Relaxed surfaces of TiVO4 (P-421m)

Miller indices refer to the conventional cell with roughly a = 4.6 Å, c = 5.9 Å. A slab's termination, or an adsorbate's site, needn't be the most stable one. Unless it was free, the lattice is the bulk crystal's, which may come from another functional.

A (110) slab with OH added as an adsorbate (1 H, 49 O, 12 Ti and 12 V atoms, net moment 1 μB), relaxed in r2SCAN+U with the first 24 atoms held:
74
Lattice="6.4031 0 0 0 11.8536 0 0 0 23.7192" pbc="T T F"
O 4.799 8.217 5.922
O 4.799 5.087 6.014
O 4.799 2.304 6.135
O 4.797 10.979 6.091
V 4.798 3.762 7.005
V 4.798 9.445 6.983
O 0.363 0.676 7.112
O 2.83 0.677 7.11
O 0.373 6.683 7.131
O 2.821 6.683 7.132
O 0.371 9.596 7.147
O 2.822 9.595 7.147
Ti 4.798 0.603 7.199
O 0.339 3.751 7.197
O 2.856 3.753 7.198
Ti 4.797 6.632 7.428
V 1.597 2.221 7.453
Ti 1.596 5.175 7.509
V 1.596 8.14 7.533
Ti 1.597 11.113 7.477
O 4.798 8.234 8.421
O 4.8 5.192 8.533
O 4.798 11.228 8.639
O 4.798 2.227 8.652
O 1.597 8.169 9.244
O 1.598 2.182 9.3
O 1.599 5.22 9.293
O 1.595 11.129 9.306
V 4.797 2.261 10.351
V 1.598 3.645 10.528
O 3.528 6.714 10.519
O 6.076 6.722 10.521
Ti 4.792 11.121 10.485
O 3.535 3.74 10.596
O 6.064 3.737 10.587
Ti 1.599 6.67 10.622
O 3.539 9.653 10.594
O 6.051 9.655 10.599
Ti 1.59 0.628 10.656
O 3.526 0.809 10.669
O 6.064 0.806 10.669
Ti 4.803 5.173 10.676
V 1.593 9.637 10.681
V 4.797 8.193 10.824
O 1.597 5.204 11.894
O 1.614 8.085 11.906
O 1.59 2.257 11.957
O 1.591 11.171 11.974
O 4.795 8.115 12.532
O 4.821 5.275 12.568
O 4.773 11.134 12.631
O 4.793 2.346 12.717
V 1.528 2.189 13.644
Ti 4.754 0.733 13.692
Ti 1.61 5.194 13.7
V 1.616 8.124 13.733
O 0.359 0.902 13.945
O 0.308 9.63 13.865
O 2.817 0.888 13.985
O 0.428 3.611 14.04
O 2.822 3.635 14.039
Ti 4.816 6.53 13.969
O 2.888 9.627 13.963
O 0.389 6.598 14.089
O 2.858 6.565 14.083
V 4.868 9.683 14.149
Ti 1.653 11.029 14.053
V 4.723 3.536 14.171
O 4.829 8.24 15.039
O 4.834 5.036 15.087
O 4.847 11.053 15.112
O 4.797 2.288 15.215
O 1.43 11.12 15.846
H 0.607 11.336 16.3

A (110) slab with OH added as an adsorbate (1 H, 49 O, 12 Ti and 12 V atoms, net moment 1 μB), relaxed in r2SCAN+U with the first 24 atoms held:
74
Lattice="6.4031 0 0 0 11.8536 0 0 0 23.7192" pbc="T T F"
O 4.799 8.217 5.922
O 4.799 5.087 6.014
O 4.799 2.304 6.135
O 4.797 10.979 6.091
V 4.798 3.762 7.005
V 4.798 9.445 6.983
O 0.363 0.676 7.112
O 2.83 0.677 7.11
O 0.373 6.683 7.131
O 2.821 6.683 7.132
O 0.371 9.596 7.147
O 2.822 9.595 7.147
Ti 4.798 0.603 7.199
O 0.339 3.751 7.197
O 2.856 3.753 7.198
Ti 4.797 6.632 7.428
V 1.597 2.221 7.453
Ti 1.596 5.175 7.509
V 1.596 8.14 7.533
Ti 1.597 11.113 7.477
O 4.798 8.234 8.421
O 4.8 5.192 8.533
O 4.798 11.228 8.639
O 4.798 2.227 8.652
O 1.595 8.172 9.237
O 1.593 2.168 9.294
O 1.6 5.239 9.291
O 1.594 11.135 9.312
V 4.805 2.281 10.351
V 1.599 3.667 10.537
O 3.531 6.722 10.519
O 6.078 6.728 10.516
Ti 4.897 11.157 10.503
Ti 1.665 0.697 10.648
O 3.539 3.735 10.591
O 6.062 3.732 10.585
Ti 1.598 6.667 10.628
O 3.476 9.619 10.557
O 6.101 9.636 10.556
O 3.544 0.789 10.654
O 6.063 0.785 10.658
Ti 4.798 5.176 10.708
V 1.67 9.701 10.691
V 4.813 8.173 10.802
O 1.6 2.231 11.929
O 1.597 5.219 11.875
O 1.59 8.16 11.855
O 1.6 11.112 11.889
O 4.794 8.146 12.488
O 4.836 5.288 12.554
O 4.755 11.102 12.596
O 4.793 2.324 12.72
V 1.595 2.208 13.639
Ti 4.795 0.703 13.704
Ti 1.62 5.182 13.701
V 1.594 8.153 13.706
O 0.279 9.652 13.862
O 0.344 0.789 13.965
O 2.831 0.785 14.012
O 0.375 3.672 14.027
O 2.83 3.678 14.025
Ti 4.807 6.525 14.007
O 2.86 6.583 14.029
O 2.847 9.611 13.964
O 0.393 6.627 14.072
V 4.838 9.673 14.131
V 4.814 3.519 14.174
Ti 1.605 11.087 14.179
O 4.809 8.22 15.023
O 4.81 5.048 15.096
O 4.814 11.02 15.114
O 4.807 2.278 15.22
O 1.434 11.041 15.968
H 0.601 11.193 16.427

A (110) slab with OH added as an adsorbate (1 H, 49 O, 12 Ti and 12 V atoms, net moment 1 μB), relaxed in r2SCAN+U with the first 24 atoms held:
74
Lattice="6.4031 0 0 0 11.8536 0 0 0 23.7192" pbc="T T F"
O 4.799 8.217 5.922
O 4.799 5.087 6.014
O 4.799 2.304 6.135
O 4.797 10.979 6.091
V 4.798 3.762 7.005
V 4.798 9.445 6.983
O 0.363 0.676 7.112
O 2.83 0.677 7.11
O 0.373 6.683 7.131
O 2.821 6.683 7.132
O 0.371 9.596 7.147
O 2.822 9.595 7.147
Ti 4.798 0.603 7.199
O 0.339 3.751 7.197
O 2.856 3.753 7.198
Ti 4.797 6.632 7.428
V 1.597 2.221 7.453
Ti 1.596 5.175 7.509
V 1.596 8.14 7.533
Ti 1.597 11.113 7.477
O 4.798 8.234 8.421
O 4.8 5.192 8.533
O 4.798 11.228 8.639
O 4.798 2.227 8.652
O 1.594 8.168 9.241
O 1.596 2.173 9.293
O 1.597 5.252 9.291
O 1.593 11.12 9.309
V 4.797 2.287 10.351
V 1.597 3.66 10.516
O 3.552 6.782 10.518
O 6.048 6.785 10.524
Ti 4.796 11.186 10.498
O 3.541 0.776 10.646
O 6.051 0.775 10.65
O 3.541 3.748 10.589
O 6.057 3.746 10.588
Ti 1.588 6.685 10.636
O 3.544 9.556 10.574
O 6.044 9.554 10.582
Ti 1.596 0.645 10.684
Ti 4.798 5.179 10.705
V 1.588 9.649 10.659
V 4.787 8.226 10.818
O 1.602 2.228 11.919
O 1.597 5.227 11.862
O 1.606 8.109 11.886
O 1.591 11.147 11.922
O 4.81 5.303 12.548
O 4.786 8.138 12.485
O 4.779 11.1 12.605
O 4.795 2.326 12.711
V 1.597 2.213 13.629
Ti 4.804 0.71 13.71
Ti 1.602 5.184 13.692
V 1.6 8.148 13.731
O 0.285 9.631 13.871
O 2.875 9.631 13.941
O 0.347 0.803 13.973
O 2.843 0.797 14.002
O 0.371 3.679 14.014
O 2.831 3.683 14.015
Ti 4.799 6.521 14.031
O 0.373 6.609 14.067
O 2.843 6.588 14.059
V 4.834 9.69 14.142
Ti 1.619 11.09 14.138
V 4.8 3.521 14.164
O 4.805 8.218 15.019
O 4.807 5.041 15.102
O 4.826 11.031 15.128
O 4.803 2.283 15.213
O 1.453 11.033 15.933
H 0.623 11.208 16.392

A (110) slab with OH added as an adsorbate (1 H, 49 O, 12 Ti and 12 V atoms, net moment 1 μB), relaxed in r2SCAN+U with the first 24 atoms held:
74
Lattice="6.4031 0 0 0 11.8536 0 0 0 23.7192" pbc="T T F"
O 4.799 8.217 5.922
O 4.799 5.087 6.014
O 4.799 2.304 6.135
O 4.797 10.979 6.091
V 4.798 3.762 7.005
V 4.798 9.445 6.983
O 0.363 0.676 7.112
O 2.83 0.677 7.11
O 0.373 6.683 7.131
O 2.821 6.683 7.132
O 0.371 9.596 7.147
O 2.822 9.595 7.147
Ti 4.798 0.603 7.199
O 0.339 3.751 7.197
O 2.856 3.753 7.198
Ti 4.797 6.632 7.428
V 1.597 2.221 7.453
Ti 1.596 5.175 7.509
V 1.596 8.14 7.533
Ti 1.597 11.113 7.477
O 4.798 8.234 8.421
O 4.8 5.192 8.533
O 4.798 11.228 8.639
O 4.798 2.227 8.652
O 1.595 8.163 9.247
O 1.596 2.174 9.3
O 1.595 5.213 9.299
O 1.594 11.147 9.297
V 4.798 2.253 10.352
V 1.598 3.632 10.546
O 3.511 6.723 10.532
O 6.086 6.727 10.538
Ti 4.796 11.113 10.488
O 3.539 3.732 10.605
O 6.059 3.729 10.608
Ti 1.598 6.617 10.582
O 3.539 9.64 10.571
O 6.053 9.638 10.575
Ti 1.595 0.639 10.67
O 3.533 0.795 10.678
O 6.06 0.796 10.681
Ti 4.801 5.165 10.696
V 1.595 9.675 10.682
V 4.796 8.199 10.835
O 1.598 5.204 11.896
O 1.607 8.101 11.931
O 1.59 11.122 11.945
O 1.604 2.228 11.958
O 4.788 8.14 12.539
O 4.8 5.304 12.559
O 4.788 11.071 12.639
O 4.793 2.323 12.766
V 1.595 8.131 13.644
Ti 4.804 0.67 13.717
V 1.598 2.203 13.655
Ti 1.597 5.161 13.71
O 0.337 9.544 13.91
O 0.348 0.776 13.991
O 2.845 0.769 14.027
O 0.371 3.681 14.045
O 2.826 3.684 14.05
Ti 4.795 6.511 13.995
O 2.846 9.558 13.954
O 0.384 6.648 14.067
O 2.812 6.644 14.071
V 4.797 3.5 14.202
V 4.81 9.621 14.151
Ti 1.612 11.097 14.153
O 4.802 5.057 15.101
O 4.803 8.211 15.071
O 4.827 10.974 15.128
O 4.805 2.279 15.263
O 1.449 11.027 15.943
H 0.618 11.095 16.425

A (110) slab with O added as an adsorbate (49 O, 12 Ti and 12 V atoms), relaxed in r2SCAN+U with the first 24 atoms held:
73
Lattice="6.4031 0 0 0 11.8536 0 0 0 23.7192" pbc="T T F"
O 4.799 8.217 5.922
O 4.799 5.087 6.014
O 4.799 2.304 6.135
O 4.797 10.979 6.091
V 4.798 3.762 7.005
V 4.798 9.445 6.983
O 0.363 0.676 7.112
O 2.83 0.677 7.11
O 0.373 6.683 7.131
O 2.821 6.683 7.132
O 0.371 9.596 7.147
O 2.822 9.595 7.147
Ti 4.798 0.603 7.199
O 0.339 3.751 7.197
O 2.856 3.753 7.198
Ti 4.797 6.632 7.428
V 1.597 2.221 7.453
Ti 1.596 5.175 7.509
V 1.596 8.14 7.533
Ti 1.597 11.113 7.477
O 4.798 8.234 8.421
O 4.8 5.192 8.533
O 4.798 11.228 8.639
O 4.798 2.227 8.652
O 1.596 8.157 9.249
O 1.596 2.195 9.296
O 1.595 5.212 9.305
O 1.597 11.14 9.288
V 4.797 2.25 10.352
V 1.595 3.627 10.547
O 3.514 6.723 10.548
O 6.084 6.722 10.55
Ti 4.8 11.114 10.487
O 3.534 3.731 10.609
O 6.06 3.73 10.612
Ti 1.596 6.627 10.589
O 3.547 9.634 10.58
O 6.049 9.634 10.579
Ti 1.595 0.619 10.669
O 3.534 0.8 10.672
O 6.062 0.801 10.674
Ti 4.796 5.165 10.698
V 1.598 9.67 10.68
V 4.799 8.201 10.856
O 1.598 5.199 11.907
O 1.594 8.1 11.937
O 1.596 11.123 11.896
O 1.599 2.23 11.981
O 4.792 5.285 12.568
O 4.797 8.14 12.566
O 4.801 11.108 12.633
O 4.796 2.316 12.761
Ti 4.806 0.656 13.738
V 1.609 2.154 13.672
Ti 1.596 5.166 13.714
V 1.592 8.126 13.659
O 0.363 0.895 14.018
O 2.831 0.889 14.014
O 0.388 3.623 14.046
O 2.789 3.617 14.047
Ti 4.795 6.494 14.009
O 0.325 9.492 13.971
O 2.863 9.494 13.968
O 0.375 6.612 14.072
O 2.81 6.614 14.074
V 4.814 3.482 14.188
V 4.794 9.575 14.185
Ti 1.593 11.048 14.362
O 4.79 5.028 15.094
O 4.794 8.175 15.112
O 4.796 10.985 15.1
O 4.798 2.278 15.26
O 1.595 11.056 15.969

A (110) slab with O added as an adsorbate (49 O, 12 Ti and 12 V atoms, net moment 2 μB), relaxed in r2SCAN+U with the first 24 atoms held:
73
Lattice="6.4031 0 0 0 11.8536 0 0 0 23.7192" pbc="T T F"
O 4.799 8.217 5.922
O 4.799 5.087 6.014
O 4.799 2.304 6.135
O 4.797 10.979 6.091
V 4.798 3.762 7.005
V 4.798 9.445 6.983
O 0.363 0.676 7.112
O 2.83 0.677 7.11
O 0.373 6.683 7.131
O 2.821 6.683 7.132
O 0.371 9.596 7.147
O 2.822 9.595 7.147
Ti 4.798 0.603 7.199
O 0.339 3.751 7.197
O 2.856 3.753 7.198
Ti 4.797 6.632 7.428
V 1.597 2.221 7.453
Ti 1.596 5.175 7.509
V 1.596 8.14 7.533
Ti 1.597 11.113 7.477
O 4.798 8.234 8.421
O 4.8 5.192 8.533
O 4.798 11.228 8.639
O 4.798 2.227 8.652
O 1.596 8.158 9.247
O 1.597 2.179 9.298
O 1.596 5.213 9.302
O 1.597 11.147 9.291
V 4.798 2.252 10.351
V 1.596 3.627 10.547
O 3.507 6.728 10.533
O 6.089 6.728 10.533
Ti 4.799 11.119 10.489
O 3.538 3.73 10.61
O 6.058 3.73 10.61
Ti 1.596 6.619 10.576
O 3.54 9.637 10.561
O 6.056 9.637 10.561
Ti 1.596 0.636 10.689
O 3.541 0.793 10.687
O 6.056 0.793 10.687
Ti 4.798 5.164 10.692
V 1.597 9.679 10.673
V 4.798 8.203 10.815
O 1.596 5.207 11.899
O 1.594 8.125 11.942
O 1.597 11.102 11.894
O 1.596 2.219 11.971
O 4.798 8.157 12.521
O 4.8 5.316 12.552
O 4.798 11.05 12.668
O 4.799 2.33 12.78
Ti 4.799 0.684 13.749
V 1.597 2.204 13.674
Ti 1.596 5.157 13.705
V 1.595 8.179 13.656
O 0.367 3.716 14.043
O 2.827 3.717 14.042
Ti 4.796 6.529 13.986
O 0.402 6.709 14.033
O 2.794 6.708 14.031
O 0.357 9.437 13.959
O 2.835 9.435 13.959
O 0.328 0.827 14.062
O 2.865 0.828 14.063
V 4.798 9.608 14.138
V 4.798 3.52 14.197
Ti 1.598 11.134 14.387
O 4.797 5.097 15.09
O 4.799 8.192 15.061
O 4.797 10.928 15.127
O 4.799 2.323 15.273
O 1.597 10.987 15.988

A (110) slab with O added as an adsorbate (49 O, 12 Ti and 12 V atoms, net moment 2 μB), relaxed in r2SCAN+U with the first 24 atoms held:
73
Lattice="6.4031 0 0 0 11.8536 0 0 0 23.7192" pbc="T T F"
O 4.799 8.217 5.922
O 4.799 5.087 6.014
O 4.799 2.304 6.135
O 4.797 10.979 6.091
V 4.798 3.762 7.005
V 4.798 9.445 6.983
O 0.363 0.676 7.112
O 2.83 0.677 7.11
O 0.373 6.683 7.131
O 2.821 6.683 7.132
O 0.371 9.596 7.147
O 2.822 9.595 7.147
Ti 4.798 0.603 7.199
O 0.339 3.751 7.197
O 2.856 3.753 7.198
Ti 4.797 6.632 7.428
V 1.597 2.221 7.453
Ti 1.596 5.175 7.509
V 1.596 8.14 7.533
Ti 1.597 11.113 7.477
O 4.798 8.234 8.421
O 4.8 5.192 8.533
O 4.798 11.228 8.639
O 4.798 2.227 8.652
O 1.596 8.159 9.244
O 1.596 2.181 9.293
O 1.599 5.246 9.302
O 1.595 11.136 9.289
V 4.8 2.286 10.35
V 1.594 3.645 10.538
O 3.544 6.782 10.532
O 6.061 6.776 10.536
Ti 4.806 11.193 10.511
O 6.05 0.779 10.65
O 3.539 3.74 10.598
O 6.055 3.742 10.599
Ti 1.575 6.648 10.608
O 3.54 9.546 10.579
O 6.046 9.545 10.576
V 1.584 9.672 10.631
Ti 1.604 0.654 10.701
O 3.548 0.779 10.652
Ti 4.791 5.178 10.715
V 4.777 8.237 10.833
O 1.594 11.104 11.848
O 1.595 2.211 11.942
O 1.598 5.225 11.878
O 1.597 8.122 11.904
O 4.794 5.322 12.542
O 4.793 8.158 12.506
O 4.795 11.083 12.605
O 4.797 2.322 12.748
V 1.597 2.188 13.664
Ti 1.593 5.165 13.71
V 1.593 8.149 13.65
Ti 4.798 0.655 13.761
O 0.322 9.493 13.938
O 2.869 9.493 13.939
O 0.333 0.823 14.036
O 2.858 0.824 14.039
O 0.364 3.693 14.029
O 2.826 3.692 14.029
Ti 4.794 6.494 14.047
O 0.377 6.643 14.052
O 2.812 6.643 14.057
V 4.796 3.478 14.178
V 4.794 9.597 14.166
Ti 1.594 11.089 14.403
O 4.796 5.048 15.101
O 4.798 8.176 15.08
O 4.797 10.963 15.112
O 4.798 2.284 15.256
O 1.591 10.997 16.009

A (110) slab with O added as an adsorbate (49 O, 12 Ti and 12 V atoms, net moment 2 μB), relaxed in r2SCAN+U with the first 24 atoms held:
73
Lattice="6.4031 0 0 0 11.8536 0 0 0 23.7192" pbc="T T F"
O 4.799 8.217 5.922
O 4.799 5.087 6.014
O 4.799 2.304 6.135
O 4.797 10.979 6.091
V 4.798 3.762 7.005
V 4.798 9.445 6.983
O 0.363 0.676 7.112
O 2.83 0.677 7.11
O 0.373 6.683 7.131
O 2.821 6.683 7.132
O 0.371 9.596 7.147
O 2.822 9.595 7.147
Ti 4.798 0.603 7.199
O 0.339 3.751 7.197
O 2.856 3.753 7.198
Ti 4.797 6.632 7.428
V 1.597 2.221 7.453
Ti 1.596 5.175 7.509
V 1.596 8.14 7.533
Ti 1.597 11.113 7.477
O 4.798 8.234 8.421
O 4.8 5.192 8.533
O 4.798 11.228 8.639
O 4.798 2.227 8.652
O 1.596 8.162 9.235
O 1.597 2.177 9.294
O 1.596 5.232 9.299
O 1.598 11.147 9.303
V 4.799 2.278 10.351
O 3.519 6.733 10.524
O 6.079 6.734 10.525
Ti 4.813 11.165 10.516
V 1.596 3.658 10.554
O 3.537 3.733 10.6
O 6.059 3.733 10.6
Ti 1.597 6.639 10.604
O 3.474 9.62 10.556
O 6.118 9.623 10.557
V 1.607 9.738 10.642
Ti 1.606 0.718 10.688
O 3.545 0.786 10.661
O 6.053 0.785 10.658
Ti 4.797 5.175 10.72
V 4.801 8.183 10.809
O 1.594 11.111 11.832
O 1.597 5.223 11.886
O 1.597 8.172 11.867
O 1.596 2.226 11.955
O 4.798 8.167 12.492
O 4.798 5.312 12.551
O 4.798 11.092 12.61
O 4.799 2.328 12.758
V 1.597 8.172 13.629
V 1.596 2.201 13.683
Ti 1.595 5.18 13.715
Ti 4.798 0.669 13.763
O 0.33 9.504 13.937
O 2.862 9.504 13.936
O 0.336 0.831 14.049
O 2.856 0.832 14.048
O 0.369 3.705 14.041
O 2.825 3.706 14.04
Ti 4.797 6.515 14.032
O 0.382 6.667 14.036
O 2.811 6.667 14.036
V 4.799 9.608 14.15
V 4.796 3.5 14.181
Ti 1.597 11.101 14.426
O 4.798 5.072 15.1
O 4.798 8.193 15.069
O 4.797 10.967 15.106
O 4.798 2.304 15.259
O 1.597 11.002 16.03

A (110) slab (48 O, 12 Ti and 12 V atoms), relaxed in r2SCAN+U with the first 24 atoms held:
72
Lattice="6.4031 0 0 0 11.8536 0 0 0 23.7192" pbc="T T F"
O 4.799 8.217 5.922
O 4.799 5.087 6.014
O 4.799 2.304 6.135
O 4.797 10.979 6.091
V 4.798 3.762 7.005
V 4.798 9.445 6.983
O 0.363 0.676 7.112
O 2.83 0.677 7.11
O 0.373 6.683 7.131
O 2.821 6.683 7.132
O 0.371 9.596 7.147
O 2.822 9.595 7.147
Ti 4.798 0.603 7.199
O 0.339 3.751 7.197
O 2.856 3.753 7.198
Ti 4.797 6.632 7.428
V 1.597 2.221 7.453
Ti 1.596 5.175 7.509
V 1.596 8.14 7.533
Ti 1.597 11.113 7.477
O 4.798 8.234 8.421
O 4.8 5.192 8.533
O 4.798 11.228 8.639
O 4.798 2.227 8.652
O 1.596 8.149 9.247
O 1.597 2.18 9.305
O 1.596 5.223 9.309
O 1.597 11.142 9.3
V 4.798 2.27 10.356
Ti 4.797 11.117 10.503
Ti 1.596 0.737 10.57
V 1.596 3.666 10.593
O 3.535 3.723 10.618
O 6.061 3.723 10.62
Ti 1.596 6.622 10.623
O 3.51 6.738 10.571
O 6.086 6.739 10.572
V 1.596 9.622 10.622
O 3.535 9.653 10.6
O 6.062 9.653 10.601
O 3.52 0.797 10.668
O 6.077 0.797 10.668
Ti 4.798 5.18 10.794
V 4.798 8.195 10.882
O 1.597 5.202 11.91
O 1.598 11.125 11.927
O 1.597 2.215 11.978
O 1.596 8.132 11.955
O 4.799 5.289 12.587
O 4.797 8.169 12.576
O 4.798 11.127 12.647
O 4.797 2.311 12.792
V 1.596 2.198 13.687
Ti 1.597 5.163 13.736
V 1.596 8.14 13.705
Ti 1.597 11.084 13.728
Ti 4.798 0.678 13.788
O 0.38 0.735 14.073
O 2.812 0.736 14.075
O 0.375 3.666 14.069
O 2.818 3.667 14.068
O 0.394 6.631 14.073
O 2.798 6.631 14.074
Ti 4.798 6.595 14.115
O 0.386 9.597 14.058
O 2.807 9.597 14.06
V 4.798 3.515 14.226
V 4.798 9.68 14.197
O 4.797 5.048 15.133
O 4.799 8.129 15.107
O 4.798 11.058 15.153
O 4.799 2.291 15.291

A (110) slab with O2H added as an adsorbate (1 H, 50 O, 12 Ti and 12 V atoms, net moment 1 μB), relaxed in r2SCAN+U with the first 24 atoms held:
75
Lattice="6.4031 0 0 0 11.8536 0 0 0 23.7192" pbc="T T F"
O 4.799 8.217 5.922
O 4.799 5.087 6.014
O 4.799 2.304 6.135
O 4.797 10.979 6.091
V 4.798 3.762 7.005
V 4.798 9.445 6.983
O 0.363 0.676 7.112
O 2.83 0.677 7.11
O 0.373 6.683 7.131
O 2.821 6.683 7.132
O 0.371 9.596 7.147
O 2.822 9.595 7.147
Ti 4.798 0.603 7.199
O 0.339 3.751 7.197
O 2.856 3.753 7.198
Ti 4.797 6.632 7.428
V 1.597 2.221 7.453
Ti 1.596 5.175 7.509
V 1.596 8.14 7.533
Ti 1.597 11.113 7.477
O 4.798 8.234 8.421
O 4.8 5.192 8.533
O 4.798 11.228 8.639
O 4.798 2.227 8.652
O 1.596 8.159 9.248
O 1.596 2.174 9.303
O 1.596 5.214 9.3
O 1.596 11.151 9.296
V 4.797 2.255 10.353
O 3.511 6.726 10.54
O 6.086 6.726 10.541
Ti 4.797 11.11 10.488
V 1.596 3.637 10.555
O 3.538 3.732 10.605
O 6.058 3.73 10.608
Ti 1.596 6.615 10.587
O 3.541 9.637 10.571
O 6.054 9.638 10.573
Ti 1.595 0.656 10.658
O 3.534 0.795 10.683
O 6.061 0.796 10.685
Ti 4.798 5.167 10.705
V 1.596 9.666 10.67
V 4.798 8.197 10.845
O 1.598 5.203 11.9
O 1.597 8.103 11.938
O 1.595 11.122 11.935
O 1.601 2.234 11.965
O 4.797 8.142 12.548
O 4.798 5.305 12.564
O 4.79 11.047 12.639
O 4.788 2.332 12.761
Ti 4.796 0.66 13.706
V 1.592 2.198 13.668
Ti 1.596 5.15 13.716
V 1.598 8.115 13.653
O 0.337 0.769 13.936
O 2.844 0.764 13.974
Ti 4.798 6.506 14.013
O 0.351 9.538 13.96
O 2.843 9.539 13.968
Ti 1.596 11.094 14.044
O 0.366 3.682 14.05
O 2.824 3.683 14.058
O 0.383 6.639 14.078
O 2.812 6.639 14.079
V 4.794 3.488 14.197
V 4.799 9.617 14.164
O 4.798 5.051 15.106
O 4.801 8.204 15.085
O 4.806 10.976 15.121
O 4.805 2.261 15.253
O 1.514 11.22 15.894
O 1.56 0.666 16.465
H 0.945 0.55 17.204

A (110) slab with O2H added as an adsorbate (1 H, 50 O, 12 Ti and 12 V atoms, net moment 1 μB), relaxed in r2SCAN+U with the first 24 atoms held:
75
Lattice="6.4031 0 0 0 11.8536 0 0 0 23.7192" pbc="T T F"
O 4.799 8.217 5.922
O 4.799 5.087 6.014
O 4.799 2.304 6.135
O 4.797 10.979 6.091
V 4.798 3.762 7.005
V 4.798 9.445 6.983
O 0.363 0.676 7.112
O 2.83 0.677 7.11
O 0.373 6.683 7.131
O 2.821 6.683 7.132
O 0.371 9.596 7.147
O 2.822 9.595 7.147
Ti 4.798 0.603 7.199
O 0.339 3.751 7.197
O 2.856 3.753 7.198
Ti 4.797 6.632 7.428
V 1.597 2.221 7.453
Ti 1.596 5.175 7.509
V 1.596 8.14 7.533
Ti 1.597 11.113 7.477
O 4.798 8.234 8.421
O 4.8 5.192 8.533
O 4.798 11.228 8.639
O 4.798 2.227 8.652
O 1.596 8.167 9.246
O 1.596 2.195 9.301
O 1.595 5.212 9.292
O 1.597 11.122 9.304
V 4.797 2.265 10.35
V 1.596 3.657 10.546
O 3.525 6.707 10.506
O 6.07 6.707 10.507
Ti 4.798 11.126 10.491
Ti 1.596 0.65 10.613
O 3.522 0.82 10.649
O 6.074 0.821 10.648
O 3.531 3.739 10.595
O 6.064 3.738 10.598
Ti 1.596 6.686 10.646
O 3.542 9.658 10.595
O 6.055 9.658 10.595
Ti 4.797 5.182 10.663
V 1.597 9.619 10.685
V 4.798 8.19 10.796
O 1.595 5.207 11.907
O 1.596 8.058 11.925
O 1.594 11.189 11.946
O 1.6 2.257 11.983
O 4.798 8.085 12.498
O 4.795 5.272 12.567
O 4.801 11.215 12.596
O 4.794 2.341 12.729
Ti 4.805 0.752 13.729
V 1.617 2.223 13.67
Ti 1.591 5.235 13.714
O 0.26 9.688 13.743
O 2.921 9.685 13.708
V 1.59 8.214 13.812
Ti 4.791 6.548 13.935
Ti 1.58 11.065 13.922
O 0.382 0.878 14.041
O 2.805 0.88 14.038
O 0.387 3.63 14.045
O 2.786 3.626 14.045
O 0.349 6.605 14.094
O 2.832 6.594 14.099
V 4.784 9.705 14.088
V 4.822 3.556 14.178
O 4.767 8.279 15.004
O 4.79 5.05 15.085
O 4.779 11.038 15.089
O 4.796 2.315 15.231
O 1.647 10.488 15.772
O 1.614 9.049 15.88
H 2.411 8.889 16.411

A (110) slab with O2H added as an adsorbate (1 H, 50 O, 12 Ti and 12 V atoms, net moment 1 μB), relaxed in r2SCAN+U with the first 24 atoms held:
75
Lattice="6.4031 0 0 0 11.8536 0 0 0 23.7192" pbc="T T F"
O 4.799 8.217 5.922
O 4.799 5.087 6.014
O 4.799 2.304 6.135
O 4.797 10.979 6.091
V 4.798 3.762 7.005
V 4.798 9.445 6.983
O 0.363 0.676 7.112
O 2.83 0.677 7.11
O 0.373 6.683 7.131
O 2.821 6.683 7.132
O 0.371 9.596 7.147
O 2.822 9.595 7.147
Ti 4.798 0.603 7.199
O 0.339 3.751 7.197
O 2.856 3.753 7.198
Ti 4.797 6.632 7.428
V 1.597 2.221 7.453
Ti 1.596 5.175 7.509
V 1.596 8.14 7.533
Ti 1.597 11.113 7.477
O 4.798 8.234 8.421
O 4.8 5.192 8.533
O 4.798 11.228 8.639
O 4.798 2.227 8.652
O 1.597 8.179 9.239
O 1.598 2.178 9.295
O 1.597 5.228 9.288
O 1.598 11.135 9.313
V 4.798 2.281 10.35
O 3.528 6.717 10.498
O 6.07 6.715 10.497
Ti 4.8 11.165 10.505
Ti 1.597 0.718 10.615
O 3.534 0.79 10.639
O 6.065 0.792 10.633
V 1.596 3.676 10.552
O 3.537 3.731 10.59
O 6.059 3.732 10.591
Ti 1.596 6.678 10.647
O 3.474 9.637 10.564
O 6.126 9.635 10.559
Ti 4.797 5.179 10.694
V 1.598 9.684 10.705
V 4.8 8.17 10.771
O 1.595 2.224 11.945
O 1.598 5.222 11.885
O 1.595 8.128 11.859
O 1.592 11.131 11.889
O 4.795 5.286 12.549
O 4.808 8.118 12.451
O 4.815 11.181 12.561
O 4.801 2.319 12.734
Ti 4.801 0.717 13.74
V 1.596 2.218 13.659
Ti 1.593 5.206 13.712
O 2.937 9.673 13.68
V 1.6 8.209 13.797
O 0.269 9.662 13.758
O 2.829 0.778 14.043
O 0.37 3.68 14.036
O 2.82 3.679 14.034
Ti 4.798 6.523 13.98
Ti 1.603 11.068 13.99
O 0.37 0.774 14.058
O 0.353 6.616 14.054
O 2.834 6.606 14.068
V 4.793 9.682 14.07
V 4.797 3.53 14.183
O 4.76 8.251 14.994
O 4.798 5.056 15.095
O 4.783 10.998 15.084
O 4.798 2.294 15.238
O 1.7 10.427 15.801
O 1.702 8.983 15.864
H 2.544 8.818 16.323
